Relaxed structures from a DFT study of P on Sb's site in free-standing monolayer antimonene (buckled honeycomb)

They can include metastable forms and reference structures, such as a clean host or a free molecule. Learned potentials proposed many of the starting structures, and made any amorphous part.

A slab (PSb71), relaxed in rev-vdW-DF2:
72
Lattice="24.5874 0 0 -12.2937 21.2933 0 0 0 18" pbc="T T F"
Sb 0.137 0.08 8.161
Sb 3.961 0.08 8.162
Sb 2.049 3.39 8.161
Sb 10.24 3.549 8.165
Sb 14.343 3.547 8.162
Sb 18.446 3.549 8.163
Sb 6.153 3.552 8.159
Sb 22.533 3.552 8.157
Sb -4.096 7.093 8.163
Sb 0.031 7.058 8.183
Sb 4.067 7.057 8.183
Sb 8.194 7.093 8.163
Sb 12.291 7.096 8.164
Sb 16.394 7.096 8.164
Sb -6.145 10.647 8.16
Sb -2.036 10.635 8.188
Sb 2.049 10.638 8.2
Sb 6.134 10.635 8.187
Sb 10.243 10.647 8.159
Sb 14.343 10.649 8.162
Sb -8.199 14.2 8.162
Sb -4.101 14.213 8.188
Sb -0.002 14.195 8.204
Sb 4.099 14.195 8.203
Sb 8.199 14.212 8.186
Sb 12.297 14.2 8.161
Sb -2.056 17.749 8.203
Sb 2.049 17.747 8.205
Sb 6.154 17.749 8.201
Sb 14.343 17.738 8.157
Sb -6.166 17.792 8.185
Sb 10.264 17.792 8.183
Sb -4.148 21.287 8.186
Sb -0.016 21.288 8.191
Sb 4.114 21.288 8.19
Sb 8.246 21.287 8.184
P 2.049 1.183 9.55
Sb 6.071 1.194 9.801
Sb 10.209 1.19 9.812
Sb 14.343 1.19 9.813
Sb 18.476 1.19 9.81
Sb 22.614 1.194 9.799
Sb 0.028 4.661 9.799
Sb 4.07 4.662 9.8
Sb 8.196 4.732 9.808
Sb 12.293 4.729 9.803
Sb 16.393 4.729 9.802
Sb 20.49 4.732 9.807
Sb -2.037 8.247 9.808
Sb 6.135 8.247 9.808
Sb 2.049 8.267 9.837
Sb 10.241 8.282 9.8
Sb 14.343 8.281 9.8
Sb 18.444 8.282 9.801
Sb -4.103 11.827 9.81
Sb -0.001 11.823 9.839
Sb 4.099 11.823 9.838
Sb 8.201 11.827 9.808
Sb 12.291 11.833 9.799
Sb 16.394 11.832 9.8
Sb -6.171 15.405 9.809
Sb -2.055 15.381 9.84
Sb 2.049 15.378 9.843
Sb 6.153 15.381 9.838
Sb 10.268 15.405 9.807
Sb 14.343 15.379 9.806
Sb -4.11 18.934 9.839
Sb -0.005 18.931 9.841
Sb 4.103 18.931 9.84
Sb 8.208 18.934 9.837
Sb -8.243 18.987 9.8
Sb 12.341 18.987 9.799
